Relaxed point defects in Ta2GaN (P63/mmc)

Each is one defect in a periodic cell, named by the atoms that it adds and removes. Nearby atoms may have rearranged, and its site needn't be the most stable one. Unless it was free, the lattice is the bulk crystal's, which may come from another functional.

Os in place of one Ta atom (Ga24N24OsTa47), relaxed in r2SCAN:
96
Lattice="-8.8635 -5.1173 0 8.8635 -5.1173 0 0 0 14.4087" pbc="T T T"
N -1.486 -7.671 0.007
N 1.486 -7.671 0.007
N 0 -0.01 0.007
Ta -2.958 -6.821 1.386
Ta 0 -6.82 1.386
Ta 2.958 -6.821 1.386
Ta -7.383 -4.266 1.386
Ta -4.432 -4.264 1.386
Ta -1.478 -4.265 1.386
Ta 1.478 -4.265 1.386
Ta 4.432 -4.264 1.386
Ta 7.383 -4.266 1.386
Ta -2.954 -1.706 1.386
Ta 0 -1.71 1.386
Ta 2.954 -1.706 1.386
Ga 0 -8.529 3.593
Ga -4.435 -5.968 3.604
Ga -1.481 -5.969 3.603
Ga 1.481 -5.969 3.603
Ga 4.435 -5.968 3.604
Ga -5.906 -3.409 3.603
Ga -2.955 -3.412 3.606
Ga 0 -3.415 3.604
Ga 2.955 -3.412 3.606
Ga 5.906 -3.409 3.603
Ga -1.477 -0.857 3.603
Ga 1.477 -0.857 3.603
Ta -1.464 -9.374 5.809
Ta 1.464 -9.374 5.809
Ta -2.962 -6.819 5.82
Ta 0 -6.838 5.809
Ta 2.962 -6.819 5.82
Ta -4.433 -4.264 5.826
Ta -1.477 -4.266 5.826
Ta 1.477 -4.266 5.826
Ta 4.433 -4.264 5.826
Ta -2.954 -1.704 5.826
Ta 0 -1.714 5.82
Ta 2.954 -1.704 5.826
N 0 -10.172 7.243
N -1.423 -7.707 7.243
N 1.423 -7.707 7.243
N -5.924 -5.108 7.197
N -2.936 -5.118 7.211
N 0 -5.135 7.197
N 2.936 -5.118 7.211
N 5.924 -5.108 7.197
N -4.441 -2.575 7.211
N 4.441 -2.575 7.211
N -1.487 -2.542 7.211
N 1.487 -2.542 7.211
Ta -2.933 -8.511 8.581
Ta 2.933 -8.511 8.581
Ta -4.437 -5.967 8.581
Ta -1.482 -5.998 8.581
Ta 1.482 -5.998 8.581
Ta 4.437 -5.967 8.581
Ta -2.955 -3.412 8.606
Ta 0 -3.418 8.581
Ta 2.955 -3.412 8.606
Ta -1.451 -0.843 8.581
Ta 1.451 -0.843 8.581
Os 0 -8.529 8.708
Ga -1.444 -9.363 10.803
Ga 1.444 -9.363 10.803
Ga 0 -6.862 10.803
Ga -5.906 -6.816 10.798
Ga -2.962 -6.819 10.796
Ga 2.962 -6.819 10.796
Ga 5.906 -6.816 10.798
Ga -4.436 -4.27 10.798
Ga -1.47 -4.266 10.798
Ga 1.47 -4.266 10.798
Ga 4.436 -4.27 10.798
Ga 0 -1.714 10.796
Ta -7.387 -5.968 13.011
Ta -4.433 -5.97 13.013
Ta -1.475 -5.972 13.011
Ta 1.475 -5.972 13.011
Ta 4.433 -5.97 13.013
Ta 7.387 -5.968 13.011
Ta -5.911 -3.413 13.011
Ta -2.955 -3.412 13.013
Ta 0 -3.413 13.013
Ta 2.955 -3.412 13.013
Ta 5.911 -3.413 13.011
Ta 0 -8.529 13.05
N -5.909 -5.118 14.404
N -2.952 -5.117 14.401
N 0 -5.117 14.404
N 2.952 -5.117 14.401
N 5.909 -5.118 14.404
N -4.433 -2.561 14.401
N -1.479 -2.557 14.401
N 1.479 -2.557 14.401
N 4.433 -2.561 14.401

Os in place of one Ga atom (Ga23N24OsTa48), relaxed in r2SCAN:
96
Lattice="-8.8635 -5.1173 0 8.8635 -5.1173 0 0 0 14.4087" pbc="T T T"
N -0.007 -10.228 0.005
N -1.475 -7.685 0.005
N 1.475 -7.677 0.009
N 4.414 -7.677 0.012
N 2.945 -5.133 0.012
N 5.902 -5.121 0.006
N -1.486 -2.568 0
N 4.419 -2.562 0
Ta -2.966 -6.836 1.385
Ta -0.021 -6.819 1.357
Ta 2.939 -6.832 1.423
Ta -7.393 -4.285 1.357
Ta -4.415 -4.277 1.385
Ta -1.483 -4.274 1.403
Ta 4.419 -4.271 1.385
Ta 7.373 -4.272 1.431
Ta 1.475 -4.243 1.385
Ta -2.967 -1.713 1.385
Ta -0.017 -1.71 1.385
Ta 2.944 -1.706 1.403
Os 0.607 -8.179 3.603
Ga -1.425 -6.154 3.603
Ga -4.421 -5.985 3.603
Ga 4.417 -5.979 3.603
Ga 7.385 -5.921 3.603
Ga -7.519 -5.833 3.603
Ga 1.495 -5.836 3.603
Ga -5.784 -3.464 3.603
Ga -2.904 -3.413 3.603
Ga -0.007 -3.395 3.603
Ga 2.979 -3.368 3.603
Ga 5.951 -3.437 3.603
Ta -2.966 -6.836 5.822
Ta -0.021 -6.818 5.849
Ta 2.939 -6.832 5.784
Ta -7.393 -4.285 5.849
Ta -4.414 -4.277 5.821
Ta -1.483 -4.274 5.803
Ta 4.42 -4.271 5.821
Ta 7.373 -4.272 5.776
Ta 1.475 -4.243 5.821
Ta -2.966 -1.713 5.821
Ta -0.016 -1.71 5.822
Ta 2.944 -1.706 5.803
N -0.007 -10.228 7.201
N -1.475 -7.685 7.201
N 1.475 -7.677 7.197
N 4.414 -7.677 7.195
N -5.903 -5.126 7.211
N -2.947 -5.127 7.213
N -0.004 -5.108 7.211
N 2.945 -5.133 7.195
N 5.902 -5.121 7.201
N -1.486 -2.568 7.206
N 4.419 -2.562 7.206
N 1.473 -2.548 7.213
Ta -0.004 -8.532 8.601
Ta 2.945 -8.532 8.593
Ta -4.435 -5.975 8.595
Ta -1.478 -5.974 8.598
Ta 1.47 -5.977 8.593
Ta 4.424 -5.975 8.587
Ta 7.383 -5.968 8.586
Ta -2.965 -3.414 8.592
Ta -0.006 -3.412 8.595
Ta 2.947 -3.42 8.592
Ta 5.91 -3.416 8.586
Ta 1.474 -0.852 8.598
Ga -2.955 -6.834 10.807
Ga -0.001 -6.824 10.807
Ga 2.951 -6.825 10.807
Ga 5.904 -6.822 10.807
Ga -7.387 -4.265 10.807
Ga -4.438 -4.269 10.807
Ga -1.487 -4.261 10.807
Ga 1.47 -4.268 10.807
Ga 4.43 -4.269 10.807
Ga 7.379 -4.268 10.807
Ga -0.01 -1.701 10.807
Ga 2.952 -1.716 10.807
Ta -0.005 -8.532 13.014
Ta 2.945 -8.532 13.022
Ta -4.436 -5.976 13.019
Ta -1.479 -5.974 13.017
Ta 1.47 -5.977 13.022
Ta 4.424 -5.975 13.028
Ta 7.383 -5.968 13.029
Ta -2.965 -3.414 13.023
Ta -0.006 -3.412 13.02
Ta 2.947 -3.42 13.023
Ta 5.909 -3.416 13.029
Ta 1.473 -0.852 13.017
N -5.903 -5.126 14.404
N -2.948 -5.127 14.402
N -0.004 -5.108 14.404
N 1.473 -2.548 14.402

Os in place of one N atom (Ga24N23OsTa48), relaxed in r2SCAN:
96
Lattice="-8.8635 -5.1173 0 8.8635 -5.1173 0 0 0 14.4087" pbc="T T T"
Os -7.525 -4.345 0.763
Ta -2.969 -6.818 1.346
Ta 2.956 -6.802 1.347
Ta -4.412 -4.273 1.348
Ta -1.443 -4.321 1.283
Ta 1.474 -4.279 1.346
Ta 7.412 -4.315 1.287
Ta 4.4 -4.207 1.283
Ta -0.03 -1.658 1.287
Ta 0.06 -6.982 1.368
Ta -6.016 -6.692 1.367
Ta -2.984 -1.723 1.436
Ta 2.073 -9.036 3.068
Ga -3.005 -8.404 3.561
Ga 1.461 -6.105 3.562
Ga -1.453 -6.001 3.567
Ga -4.558 -5.917 3.562
Ga 4.561 -5.507 3.561
Ga -2.49 -3.533 3.561
Ga 0.083 -3.519 3.561
Ga 2.941 -3.375 3.567
Ga -4.688 -2.706 3.57
Ga -1.403 -0.811 3.591
Ga -0.363 -8.541 3.682
Ga 1.285 -1.16 3.682
Ta -3.017 -1.742 5.73
Ta 2.909 -6.861 5.769
Ta -3.006 -6.816 5.793
Ta -0.037 -6.847 5.804
Ta -7.523 -4.344 5.794
Ta -4.487 -4.285 5.769
Ta 1.458 -4.313 5.793
Ta 2.915 -1.726 5.804
Ta -1.496 -4.32 5.857
Ta 4.374 -4.254 5.857
Ta 7.273 -4.297 5.87
Ta -0.085 -1.787 5.87
N -1.533 -7.689 7.195
N 1.432 -7.711 7.169
N -0.022 -5.16 7.204
N 2.906 -5.167 7.197
N 5.828 -5.196 7.205
N -5.962 -5.139 7.168
N -3.022 -5.135 7.197
N -4.485 -2.589 7.17
N -1.586 -2.59 7.205
N 1.438 -2.601 7.195
N 4.385 -2.557 7.204
N -0.083 -0.048 7.217
Ta -0.049 -8.555 8.576
Ta -4.484 -5.99 8.582
Ta -1.525 -5.996 8.577
Ta 1.434 -6.005 8.582
Ta 4.378 -6.014 8.581
Ta -5.967 -3.445 8.551
Ta -3.019 -3.436 8.581
Ta -0.057 -3.436 8.571
Ta 2.908 -3.44 8.577
Ta 5.86 -3.448 8.571
Ta -1.538 -0.888 8.593
Ta 1.43 -0.882 8.576
Ga -2.958 -6.872 10.771
Ga 2.921 -6.867 10.777
Ga -0.038 -6.841 10.772
Ga -7.434 -4.292 10.781
Ga -4.486 -4.272 10.778
Ga -1.513 -4.271 10.786
Ga 4.408 -4.292 10.786
Ga 7.349 -4.305 10.79
Ga 1.433 -4.243 10.771
Ga -2.983 -1.723 10.806
Ga -0.054 -1.718 10.79
Ga 2.921 -1.73 10.772
Ta -4.416 -6.01 12.936
Ta 1.451 -5.936 12.936
Ta -0.058 -8.522 12.981
Ta -1.491 -5.961 12.988
Ta 4.4 -5.995 12.999
Ta -5.948 -3.434 12.978
Ta -2.992 -3.427 12.999
Ta -0.022 -3.401 13.009
Ta 2.956 -3.428 12.988
Ta 5.907 -3.436 13.009
Ta 1.454 -0.906 12.981
Ta -1.505 -0.869 13.056
N 1.479 -7.555 14.294
N -5.803 -5.176 14.294
N -2.977 -5.139 14.348
N 2.925 -5.126 14.348
N -1.483 -7.661 14.369
N -4.48 -7.63 14.387
N 0.016 -5.182 14.387
N 5.861 -5.139 14.406
N -4.464 -2.577 14.391
N -1.52 -2.589 14.406
N 1.488 -2.57 14.369
